Relaxed structures from a DFT study of the etch step *Ti + *NH2 + HF(g) → *Ti-F + NH3(g) (HF turning NH2 into NH3; once the site has reacted with 1 HF) on TiN(111), with a full layer of NH in the places of the next N

They can include metastable forms and reference structures, such as a clean host or a free molecule. Learned potentials proposed many of the starting structures, and made any amorphous part.

A slab (F2H11N47O12Ti48), relaxed in r2SCAN+rVV10 with the first 48 atoms held:
120
Lattice="10.3475 0 0 -5.1737 8.9612 0 0 0 25" pbc="T T F"
O 1.725 0 6
O 6.898 0 6
O -0.862 1.494 6
O 4.311 1.494 6
O 1.725 2.987 6
O 6.898 2.987 6
O -0.862 4.481 6
O 4.311 4.481 6
O -3.449 5.974 6
O 1.725 5.974 6
O -0.862 7.468 6
O 4.312 7.468 6
Ti 3.449 0 6.95
Ti 8.623 0 6.95
Ti 0.862 1.494 6.95
Ti 6.036 1.494 6.95
Ti -1.725 2.987 6.95
Ti 3.449 2.987 6.95
Ti 0.862 4.481 6.95
Ti 6.036 4.481 6.95
Ti -1.725 5.974 6.95
Ti 3.449 5.974 6.95
Ti -4.311 7.468 6.95
Ti 0.862 7.468 6.95
N 0 0 8.169
N 5.174 0 8.169
N 2.587 1.494 8.169
N 7.761 1.494 8.169
N 0 2.987 8.169
N 5.174 2.987 8.169
N -2.587 4.481 8.169
N 2.587 4.481 8.169
N 0 5.974 8.169
N 5.174 5.974 8.169
N -2.587 7.468 8.169
N 2.587 7.468 8.169
Ti 1.725 0 9.389
Ti 6.898 0 9.389
Ti -0.862 1.494 9.389
Ti 4.311 1.494 9.389
Ti 1.725 2.987 9.389
Ti 6.898 2.987 9.389
Ti -0.862 4.481 9.389
Ti 4.311 4.481 9.389
Ti -3.449 5.974 9.389
Ti 1.725 5.974 9.389
Ti -0.862 7.468 9.389
Ti 4.312 7.468 9.389
N 8.617 0.001 10.61
N 0.859 1.503 10.611
N 6.038 1.486 10.614
N -1.719 3.002 10.602
N 3.455 2.973 10.602
N 0.864 4.488 10.615
N 6.034 4.472 10.611
N -1.718 5.975 10.617
N 3.443 5.975 10.61
N 0.872 7.468 10.612
N 6.021 7.468 10.603
N -1.718 8.96 10.617
Ti -0.005 0.014 11.829
Ti 2.583 1.482 11.839
Ti 7.783 1.535 11.804
Ti -0.005 3.009 11.838
Ti 5.169 2.966 11.837
Ti 2.61 4.44 11.804
Ti -2.591 4.493 11.841
Ti 5.168 5.96 11.829
Ti -2.627 7.469 11.787
Ti 0.041 6.026 11.883
Ti 2.56 7.468 11.878
Ti 0.04 8.912 11.884
N 1.721 0 13.04
N 6.928 0.029 13.028
N 1.755 5.944 13.028
N 6.895 5.975 13.04
N -0.907 7.468 13.007
N 4.328 7.468 13.042
N -0.867 1.502 13.06
N 4.303 1.457 13.051
N 1.724 3.004 13.06
N 6.899 2.972 13.062
N -0.871 4.519 13.052
N 4.308 4.473 13.059
Ti 3.518 0.014 14.211
Ti 8.575 0.011 14.237
Ti -1.652 5.963 14.214
Ti 3.404 5.966 14.236
Ti 5.951 7.468 14.214
Ti 6.066 1.432 14.26
Ti 0.869 1.49 14.303
Ti 3.455 3.001 14.317
Ti 8.627 2.973 14.323
Ti 6.043 4.487 14.304
Ti 0.893 4.552 14.269
N 2.594 1.454 15.339
N 0.01 2.998 15.346
N 5.182 2.979 15.346
N -2.578 4.525 15.341
N 5.215 5.997 15.343
N -5.132 8.94 15.342
N 7.762 1.493 15.369
N 2.589 4.483 15.369
N -0.1 5.99 15.468
N 2.733 7.464 15.523
N -0.114 8.954 15.481
H 4.859 0.589 16.287
H -0.304 5.411 16.284
H 3.373 7.471 16.321
H 10.319 0.028 16.354
H 7.685 1.384 16.377
H 2.6 1.453 16.355
H 0.077 2.988 16.359
H 5.254 2.983 16.359
H -2.572 4.525 16.357
H 2.535 4.57 16.38
H 5.147 5.95 16.355
Ti 1.015 7.49 16.35
F 1.298 8.775 17.641
F 1.164 6.26 17.705
